Relaxed structures from a DFT study of these cases:
- F in place of one Si atom in the top plane of the Si-terminated tetragonal MoSi2(112) surface
- F in place of one Si atom 0.5 Å below the Si-terminated tetragonal MoSi2(112) surface
- F in place of one Si atom 2.5 Å below the Si-terminated tetragonal MoSi2(112) surface
- F in place of one Si atom 4.4 Å below the Si-terminated tetragonal MoSi2(112) surface

They can include metastable forms, forms that only their symmetry keeps from distorting, and reference structures, such as a clean host or a free molecule. Many lattices were held, and may come from another functional. Learned potentials proposed many of the starting structures, and made any amorphous part.

A slab (1 F, 20 Mo and 47 Si atoms), relaxed in rev-vdW-DF2 with the first 20 atoms held:
68
Lattice="9.0932 0 0 -4.5466 9.0856 0 0 0 24" pbc="T T F"
Si 2.273 3.452 5.5
Si 6.82 3.452 5.5
Si -2.273 7.995 5.5
Si 2.273 7.995 5.5
Si 0 2.289 6.172
Si 4.546 2.289 6.172
Si 0 6.832 6.172
Si 4.546 6.832 6.172
Mo 2.273 1.168 6.82
Mo 6.82 1.168 6.82
Mo -2.273 5.711 6.82
Mo 2.273 5.711 6.82
Si 0 0.047 7.468
Si 4.546 0.047 7.468
Si 0 4.59 7.468
Si 4.546 4.59 7.468
Si 2.273 3.426 8.141
Si 6.82 3.426 8.141
Si -2.273 7.969 8.141
Si 2.273 7.969 8.141
Mo 0.002 2.295 8.787
Mo 4.545 2.293 8.789
Mo -0.002 6.834 8.791
Mo 4.551 6.834 8.787
Si 2.276 1.163 9.401
Si 6.818 1.161 9.399
Si -2.273 5.701 9.404
Si 2.274 5.698 9.405
Si -0.001 0.004 10.09
Si 4.548 0.011 10.095
Si 0.005 4.547 10.115
Si 4.544 4.546 10.106
Mo 6.82 3.419 10.738
Mo -2.272 7.97 10.746
Mo 2.272 7.962 10.727
Mo 2.272 3.422 10.766
Si 0.01 2.297 11.41
Si 4.54 2.32 11.437
Si 0.009 6.839 11.427
Si 4.548 6.825 11.424
Si 6.813 1.138 12.06
Si 2.278 1.154 12.069
Si -2.27 5.684 12.083
Si 2.277 5.667 12.075
Mo 4.55 0.029 12.7
Mo 9.085 0.002 12.682
Mo -0.01 4.542 12.745
Mo 4.563 4.567 12.718
Si 6.864 3.403 13.292
Si 2.291 7.939 13.293
Si -2.276 7.958 13.311
Si 2.248 3.423 13.515
Si 0.01 2.204 14.025
Si -0.031 6.877 14.112
Si 4.492 2.285 14.166
Si 4.549 6.83 14.194
Mo 2.264 1.057 14.584
Mo 6.823 1.112 14.616
Mo -2.246 5.656 14.643
Mo 2.255 5.723 14.602
Si 4.485 0.054 15.304
Si 9.041 0.057 15.282
Si 4.365 4.598 15.369
Si 0.055 4.782 15.438
Si 6.382 3.331 15.673
Si -2.51 7.856 15.794
Si 2.028 7.89 15.764
F 0.168 3.644 16.644

A slab (1 F, 20 Mo and 47 Si atoms), relaxed in rev-vdW-DF2 with the first 20 atoms held:
68
Lattice="9.0932 0 0 -4.5466 9.0856 0 0 0 24" pbc="T T F"
Si 2.273 3.452 5.5
Si 6.82 3.452 5.5
Si -2.273 7.995 5.5
Si 2.273 7.995 5.5
Si 0 2.289 6.172
Si 4.546 2.289 6.172
Si 0 6.832 6.172
Si 4.546 6.832 6.172
Mo 2.273 1.168 6.82
Mo 6.82 1.168 6.82
Mo -2.273 5.711 6.82
Mo 2.273 5.711 6.82
Si 0 0.047 7.468
Si 4.546 0.047 7.468
Si 0 4.59 7.468
Si 4.546 4.59 7.468
Si 2.273 3.426 8.141
Si 6.82 3.426 8.141
Si -2.273 7.969 8.141
Si 2.273 7.969 8.141
Mo 0.002 2.295 8.79
Mo 4.545 2.295 8.791
Mo -0.002 6.834 8.789
Mo 4.549 6.833 8.789
Si 2.275 1.164 9.404
Si 6.819 1.161 9.403
Si -2.274 5.701 9.401
Si 2.273 5.7 9.404
Si 0.001 0.007 10.094
Si 4.55 0.011 10.096
Si 0.002 4.547 10.103
Si 4.546 4.547 10.106
Mo 6.819 3.418 10.741
Mo -2.27 7.969 10.74
Mo 2.274 7.96 10.731
Mo 2.275 3.419 10.765
Si 0.004 2.303 11.436
Si 4.537 2.311 11.449
Si -0.001 6.842 11.429
Si 4.544 6.835 11.424
Si 2.275 1.141 12.071
Si 6.825 1.131 12.063
Si -2.266 5.686 12.069
Si 2.266 5.665 12.084
Mo 4.563 0.008 12.701
Mo -0.007 4.556 12.715
Mo 4.551 4.577 12.721
Mo 4.541 9.084 12.696
Si 6.796 3.381 13.294
Si 2.275 7.919 13.285
Si -2.274 7.955 13.314
Si 2.283 3.399 13.435
Si 0.028 6.816 14.143
Si 0.056 2.277 14.158
Si 4.577 6.819 14.163
Si 4.518 2.26 14.253
Mo 2.281 1.052 14.582
Mo 6.842 1.092 14.604
Mo -2.24 5.677 14.607
Mo 2.255 5.693 14.639
Si 0.045 0.03 15.28
Si 4.6 0.017 15.304
Si 4.868 4.359 15.312
Si 0.104 4.596 15.356
Si 7.227 3.298 15.743
Si 2.394 7.914 15.75
Si -2.041 7.87 15.795
F 3.567 4.791 16.335

A slab (1 F, 20 Mo and 47 Si atoms), relaxed in rev-vdW-DF2 with the first 20 atoms held:
68
Lattice="9.0932 0 0 -4.5466 9.0856 0 0 0 24" pbc="T T F"
Si 2.273 3.452 5.5
Si 6.82 3.452 5.5
Si -2.273 7.995 5.5
Si 2.273 7.995 5.5
Si 0 2.289 6.172
Si 4.546 2.289 6.172
Si 0 6.832 6.172
Si 4.546 6.832 6.172
Mo 2.273 1.168 6.82
Mo 6.82 1.168 6.82
Mo -2.273 5.711 6.82
Mo 2.273 5.711 6.82
Si 0 0.047 7.468
Si 4.546 0.047 7.468
Si 0 4.59 7.468
Si 4.546 4.59 7.468
Si 2.273 3.426 8.141
Si 6.82 3.426 8.141
Si -2.273 7.969 8.141
Si 2.273 7.969 8.141
Mo 0 2.296 8.785
Mo 4.546 2.292 8.79
Mo 0 6.836 8.786
Mo 4.548 6.835 8.786
Si 2.274 1.161 9.403
Si 6.819 1.159 9.403
Si -2.27 5.705 9.406
Si 2.272 5.704 9.404
Si 0 0.005 10.097
Si 4.551 0.004 10.102
Si 4.545 4.546 10.098
Si 0.001 4.562 10.125
Mo 2.276 3.418 10.748
Mo 6.814 3.418 10.74
Mo -2.278 7.969 10.739
Mo 2.281 7.965 10.734
Si 0 2.297 11.403
Si 4.541 2.308 11.434
Si 0.002 6.847 11.439
Si 4.554 6.836 11.424
Si 6.818 1.145 12.076
Si 2.28 1.151 12.083
Si -2.274 5.683 12.078
Si 2.278 5.682 12.067
Mo -0.003 0.016 12.709
Mo 4.55 0.008 12.722
Mo 0.01 4.559 12.683
Mo 4.546 4.558 12.712
Si 6.837 3.42 13.305
Si -2.249 7.933 13.298
Si 2.271 7.949 13.302
Si 2.208 3.43 13.361
Si 0.03 2.252 14.063
Si 4.559 2.308 14.213
Si 0 6.748 14.162
Si 4.524 6.832 14.181
Mo 2.28 1.106 14.623
Mo 6.828 1.134 14.629
Mo -2.316 5.639 14.635
Mo 2.318 5.67 14.608
Si 4.531 0.032 15.298
Si 9.059 0.056 15.31
Si 4.583 4.591 15.31
Si 7.011 3.389 15.722
Si -2.496 7.875 15.742
Si 2.122 7.862 15.768
Si 2.647 3.274 15.881
F 2.375 3.402 17.491

A slab (1 F, 20 Mo and 47 Si atoms), relaxed in rev-vdW-DF2 with the first 20 atoms held:
68
Lattice="9.0932 0 0 -4.5466 9.0856 0 0 0 24" pbc="T T F"
Si 2.273 3.452 5.5
Si 6.82 3.452 5.5
Si -2.273 7.995 5.5
Si 2.273 7.995 5.5
Si 0 2.289 6.172
Si 4.546 2.289 6.172
Si 0 6.832 6.172
Si 4.546 6.832 6.172
Mo 2.273 1.168 6.82
Mo 6.82 1.168 6.82
Mo -2.273 5.711 6.82
Mo 2.273 5.711 6.82
Si 0 0.047 7.468
Si 4.546 0.047 7.468
Si 0 4.59 7.468
Si 4.546 4.59 7.468
Si 2.273 3.426 8.141
Si 6.82 3.426 8.141
Si -2.273 7.969 8.141
Si 2.273 7.969 8.141
Mo 0.002 2.293 8.789
Mo 4.545 2.293 8.789
Mo -0.003 6.836 8.785
Mo 4.55 6.836 8.785
Si 2.273 1.162 9.406
Si 6.82 1.16 9.404
Si -2.274 5.702 9.402
Si 2.273 5.7 9.404
Si -0.001 0.007 10.099
Si 4.549 0.008 10.099
Si 0.003 4.547 10.104
Si 4.546 4.547 10.104
Mo 6.82 3.415 10.729
Mo -2.274 7.969 10.742
Mo 2.273 7.961 10.73
Mo 2.274 3.418 10.757
Si 0.004 2.306 11.448
Si 4.541 2.306 11.448
Si 0.007 6.838 11.433
Si 4.539 6.838 11.433
Si 6.82 1.136 12.073
Si 2.274 1.153 12.079
Si -2.273 5.682 12.065
Si 2.274 5.662 12.079
Mo -0.004 0.006 12.703
Mo 4.549 0.004 12.704
Mo -0.015 4.561 12.698
Mo 4.561 4.562 12.699
Si 6.822 3.387 13.294
Si 2.274 7.917 13.293
Si -2.272 7.953 13.297
Si 2.271 3.401 13.451
Si 0.01 2.31 14.242
Si 4.536 2.31 14.245
Si -0.016 6.799 14.176
Si 4.558 6.8 14.177
Mo 2.274 1.067 14.588
Mo 6.819 1.119 14.598
Mo -2.273 5.651 14.609
Mo 2.273 5.676 14.618
Si -0.005 0.036 15.283
Si 4.546 0.037 15.286
Si 0.052 4.56 15.333
Si 4.486 4.558 15.335
Si 2.258 7.895 15.742
Si -2.284 7.86 15.755
Si 6.794 3.355 15.866
F 6.8 3.34 17.504

A slab (1 F, 20 Mo and 47 Si atoms), relaxed in rev-vdW-DF2 with the first 20 atoms held:
68
Lattice="9.0932 0 0 -4.5466 9.0856 0 0 0 24" pbc="T T F"
Si 2.273 3.452 5.5
Si 6.82 3.452 5.5
Si -2.273 7.995 5.5
Si 2.273 7.995 5.5
Si 0 2.289 6.172
Si 4.546 2.289 6.172
Si 0 6.832 6.172
Si 4.546 6.832 6.172
Mo 2.273 1.168 6.82
Mo 6.82 1.168 6.82
Mo -2.273 5.711 6.82
Mo 2.273 5.711 6.82
Si 0 0.047 7.468
Si 4.546 0.047 7.468
Si 0 4.59 7.468
Si 4.546 4.59 7.468
Si 2.273 3.426 8.141
Si 6.82 3.426 8.141
Si -2.273 7.969 8.141
Si 2.273 7.969 8.141
Mo 0 2.296 8.788
Mo 4.548 2.294 8.791
Mo -0.001 6.837 8.788
Mo 4.547 6.836 8.789
Si 2.274 1.161 9.4
Si 6.819 1.162 9.402
Si -2.271 5.704 9.404
Si 2.271 5.705 9.406
Si -0.001 0.006 10.094
Si 4.545 0.004 10.099
Si 4.549 4.547 10.098
Si -0.001 4.561 10.13
Mo 2.279 3.419 10.743
Mo -2.28 7.966 10.739
Mo 2.277 7.968 10.74
Mo 6.812 3.42 10.755
Si -0.003 2.301 11.401
Si 4.549 2.307 11.424
Si 0.004 6.842 11.437
Si 4.546 6.838 11.422
Si 2.27 1.139 12.066
Si 6.811 1.155 12.08
Si -2.27 5.687 12.074
Si 2.273 5.684 12.078
Mo -0.009 0.021 12.705
Mo 4.542 0.014 12.716
Mo -0.003 4.56 12.693
Mo 4.548 4.564 12.729
Si 2.263 3.429 13.3
Si -2.256 7.928 13.299
Si 2.277 7.933 13.288
Si 6.868 3.435 13.365
Si -0.027 2.249 14.052
Si 4.499 2.27 14.122
Si -0.018 6.748 14.184
Si 4.536 6.826 14.176
Mo 2.249 1.131 14.631
Mo 6.798 1.103 14.637
Mo 2.328 5.644 14.644
Mo -2.314 5.678 14.623
Si 4.462 0.027 15.295
Si 9.005 0.052 15.304
Si 4.516 4.59 15.347
Si 2.018 3.397 15.699
Si 2.006 7.863 15.734
Si 6.431 3.246 15.799
Si -2.577 7.907 15.756
F -1.539 4.288 16.553

A slab (1 F, 20 Mo and 47 Si atoms), relaxed in rev-vdW-DF2 with the first 20 atoms held:
68
Lattice="9.0932 0 0 -4.5466 9.0856 0 0 0 24" pbc="T T F"
Si 2.273 3.452 5.5
Si 6.82 3.452 5.5
Si -2.273 7.995 5.5
Si 2.273 7.995 5.5
Si 0 2.289 6.172
Si 4.546 2.289 6.172
Si 0 6.832 6.172
Si 4.546 6.832 6.172
Mo 2.273 1.168 6.82
Mo 6.82 1.168 6.82
Mo -2.273 5.711 6.82
Mo 2.273 5.711 6.82
Si 0 0.047 7.468
Si 4.546 0.047 7.468
Si 0 4.59 7.468
Si 4.546 4.59 7.468
Si 2.273 3.426 8.141
Si 6.82 3.426 8.141
Si -2.273 7.969 8.141
Si 2.273 7.969 8.141
Mo -0.002 2.291 8.791
Mo 4.539 2.286 8.803
Mo -0.009 6.838 8.79
Mo 4.562 6.842 8.809
Si 2.268 1.161 9.412
Si 6.818 1.158 9.399
Si -2.274 5.706 9.415
Si 2.276 5.703 9.403
Si -0.003 0.012 10.102
Si 4.552 0.004 10.09
Si -0.008 4.541 10.097
Si 4.54 4.554 10.11
Mo 2.259 3.424 10.748
Mo 6.804 3.415 10.745
Mo 2.273 7.958 10.738
Mo -2.278 7.963 10.809
Si -0.021 2.313 11.435
Si 4.53 2.281 11.439
Si 0.05 6.805 11.384
Si 4.562 6.859 11.473
Si 6.83 1.132 12.069
Si 2.196 1.18 12.102
Si -2.281 5.608 12.09
Si 2.286 5.676 12.084
Mo 9.021 0.052 12.692
Mo 4.531 4.539 12.712
Mo -0.004 4.584 12.721
Mo -0.058 9.064 12.694
F -1.888 7.879 12.917
Si 2.265 3.401 13.313
Si 6.797 3.353 13.314
Si 2.196 7.924 13.296
Si -0.013 2.282 14.18
Si 4.526 2.301 14.241
Si 4.602 6.8 14.153
Si 0.005 6.74 14.399
Mo 6.784 1.085 14.621
Mo 2.287 5.639 14.646
Mo 2.263 1.153 14.651
Mo -2.286 5.494 14.711
Si 0.046 0.062 15.296
Si 0.018 4.475 15.341
Si 4.515 4.52 15.324
Si -0.03 9.083 15.287
Si -2.331 7.834 15.382
Si 2.57 7.846 15.734
Si 2.254 3.314 15.817
Si 6.769 3.278 15.823

A slab (1 F, 20 Mo and 47 Si atoms), relaxed in rev-vdW-DF2 with the first 20 atoms held:
68
Lattice="9.0932 0 0 -4.5466 9.0856 0 0 0 24" pbc="T T F"
Si 2.273 3.452 5.5
Si 6.82 3.452 5.5
Si -2.273 7.995 5.5
Si 2.273 7.995 5.5
Si 0 2.289 6.172
Si 4.546 2.289 6.172
Si 0 6.832 6.172
Si 4.546 6.832 6.172
Mo 2.273 1.168 6.82
Mo 6.82 1.168 6.82
Mo -2.273 5.711 6.82
Mo 2.273 5.711 6.82
Si 0 0.047 7.468
Si 4.546 0.047 7.468
Si 0 4.59 7.468
Si 4.546 4.59 7.468
Si 2.273 3.426 8.141
Si 6.82 3.426 8.141
Si -2.273 7.969 8.141
Si 2.273 7.969 8.141
Mo -0.004 2.301 8.782
Mo 4.55 2.3 8.781
Mo 0.008 6.834 8.786
Mo 4.538 6.833 8.785
Si 2.273 1.152 9.395
Si 6.82 1.162 9.406
Si -2.273 5.702 9.407
Si 2.273 5.708 9.406
Si 0 0.004 10.089
Si 4.548 0.005 10.089
Si -0.003 4.563 10.107
Si 4.55 4.562 10.106
Mo 2.27 3.407 10.737
Mo -2.274 7.965 10.685
Mo 2.274 7.955 10.737
Mo 6.82 3.435 10.753
Si -0.003 2.293 11.415
Si 4.55 2.292 11.413
Si -0.053 6.875 11.471
Si 4.599 6.871 11.465
Si 2.277 1.069 12.023
Si 6.82 1.133 12.072
Si -2.275 5.698 12.118
Si 2.269 5.682 12.061
Mo 9.032 0.045 12.707
Mo 4.607 0.052 12.696
Mo 0.004 4.546 12.737
Mo 4.537 4.544 12.726
Si 2.274 3.351 13.255
Si 6.813 3.362 13.302
Si 2.269 7.923 13.301
F -2.317 8.04 13.919
Si -0.027 2.263 14.166
Si 4.55 2.263 14.174
Si 4.506 6.726 14.192
Si -0.005 6.751 14.205
Mo 2.277 1.058 14.535
Mo 2.266 5.621 14.625
Mo 6.815 1.084 14.666
Mo -2.282 5.463 14.713
Si 0.015 4.487 15.349
Si 4.467 4.464 15.336
Si -0.02 9.059 15.295
Si 4.466 9.067 15.301
Si 2.167 3.258 15.704
Si 6.717 3.289 15.824
Si -2.541 7.752 15.75
Si 2.141 7.818 15.787

A slab (1 F, 20 Mo and 47 Si atoms), relaxed in rev-vdW-DF2 with the first 20 atoms held:
68
Lattice="9.0932 0 0 -4.5466 9.0856 0 0 0 24" pbc="T T F"
Si 2.273 3.452 5.5
Si 6.82 3.452 5.5
Si -2.273 7.995 5.5
Si 2.273 7.995 5.5
Si 0 2.289 6.172
Si 4.546 2.289 6.172
Si 0 6.832 6.172
Si 4.546 6.832 6.172
Mo 2.273 1.168 6.82
Mo 6.82 1.168 6.82
Mo -2.273 5.711 6.82
Mo 2.273 5.711 6.82
Si 0 0.047 7.468
Si 4.546 0.047 7.468
Si 0 4.59 7.468
Si 4.546 4.59 7.468
Si 2.273 3.426 8.141
Si 6.82 3.426 8.141
Si -2.273 7.969 8.141
Si 2.273 7.969 8.141
Mo 0.001 2.306 8.693
Mo 4.548 2.289 8.77
Mo 0 6.835 8.796
Mo 4.546 6.833 8.78
Si 2.23 1.19 9.435
Si 6.864 1.191 9.436
Si -2.261 5.697 9.408
Si 2.261 5.696 9.408
Si 4.547 9.067 10.038
Si 4.548 0.008 10.089
Si 0.001 4.463 10.144
Si 4.547 4.555 10.098
Mo 2.336 3.446 10.727
Mo 6.759 3.447 10.73
Mo -2.282 7.978 10.743
Mo 2.28 7.976 10.743
Si 4.548 2.307 11.432
Si 0.003 6.829 11.424
Si 4.548 6.851 11.444
F 0.003 1.85 11.669
Si 2.337 1.134 12.079
Si 6.758 1.136 12.082
Si -2.281 5.679 12.074
Si 2.282 5.676 12.073
Mo 4.544 0.007 12.725
Mo 4.547 4.545 12.737
Mo 4.543 9.07 12.737
Mo 0.001 4.636 12.763
Si 2.188 3.377 13.254
Si 6.915 3.38 13.255
Si -2.299 7.937 13.307
Si 2.311 7.935 13.297
Si -0.021 6.807 14.142
Si 4.53 2.284 14.162
Si 4.534 6.818 14.155
Si -0.011 2.335 14.429
Mo 2.269 1.102 14.639
Mo 6.819 1.092 14.641
Mo -2.276 5.645 14.653
Mo 2.275 5.638 14.652
Si 4.485 0.015 15.314
Si 4.514 4.594 15.328
Si 4.498 9.064 15.316
Si -0.024 4.599 15.383
Si 2.24 3.323 15.728
Si 6.602 3.307 15.701
Si 2.017 7.848 15.751
Si -2.471 7.855 15.785

A slab (1 F, 20 Mo and 47 Si atoms), relaxed in rev-vdW-DF2 with the first 20 atoms held:
68
Lattice="9.0932 0 0 -4.5466 9.0856 0 0 0 24" pbc="T T F"
Si 2.273 3.452 5.5
Si 6.82 3.452 5.5
Si -2.273 7.995 5.5
Si 2.273 7.995 5.5
Si 0 2.289 6.172
Si 4.546 2.289 6.172
Si 0 6.832 6.172
Si 4.546 6.832 6.172
Mo 2.273 1.168 6.82
Mo 6.82 1.168 6.82
Mo -2.273 5.711 6.82
Mo 2.273 5.711 6.82
Si 0 0.047 7.468
Si 4.546 0.047 7.468
Si 0 4.59 7.468
Si 4.546 4.59 7.468
Si 2.273 3.426 8.141
Si 6.82 3.426 8.141
Si -2.273 7.969 8.141
Si 2.273 7.969 8.141
Mo 0.001 2.306 8.693
Mo 4.548 2.289 8.769
Mo 0 6.834 8.796
Mo 4.547 6.833 8.78
Si 2.23 1.19 9.435
Si 6.864 1.191 9.436
Si -2.261 5.696 9.408
Si 2.262 5.695 9.408
Si 4.547 9.067 10.038
Si 4.548 0.007 10.089
Si 0.002 4.462 10.144
Si 4.548 4.554 10.098
Mo 2.336 3.445 10.727
Mo 6.759 3.446 10.73
Mo -2.281 7.977 10.743
Mo 2.28 7.976 10.743
Si 4.548 2.306 11.432
Si 0.003 6.828 11.423
Si 4.548 6.85 11.445
F 0.005 1.852 11.677
Si 2.338 1.133 12.079
Si 6.759 1.135 12.082
Si -2.281 5.677 12.074
Si 2.282 5.675 12.073
Mo 4.545 0.006 12.724
Mo 4.549 4.544 12.736
Mo 4.542 9.068 12.737
Mo 0.002 4.635 12.762
Si 2.182 3.375 13.253
Si 6.911 3.378 13.257
Si -2.297 7.935 13.305
Si 2.314 7.933 13.297
Si -0.021 6.804 14.142
Si 4.542 2.284 14.161
Si 4.532 6.815 14.155
Si -0.004 2.337 14.44
Mo 2.269 1.098 14.638
Mo 6.819 1.093 14.642
Mo -2.275 5.642 14.654
Mo 2.277 5.635 14.652
Si 4.484 0.015 15.314
Si 4.538 4.586 15.326
Si 4.495 9.063 15.315
Si -0.008 4.594 15.383
Si 2.341 3.318 15.719
Si 6.685 3.311 15.716
Si 2.003 7.844 15.75
Si -2.482 7.855 15.782
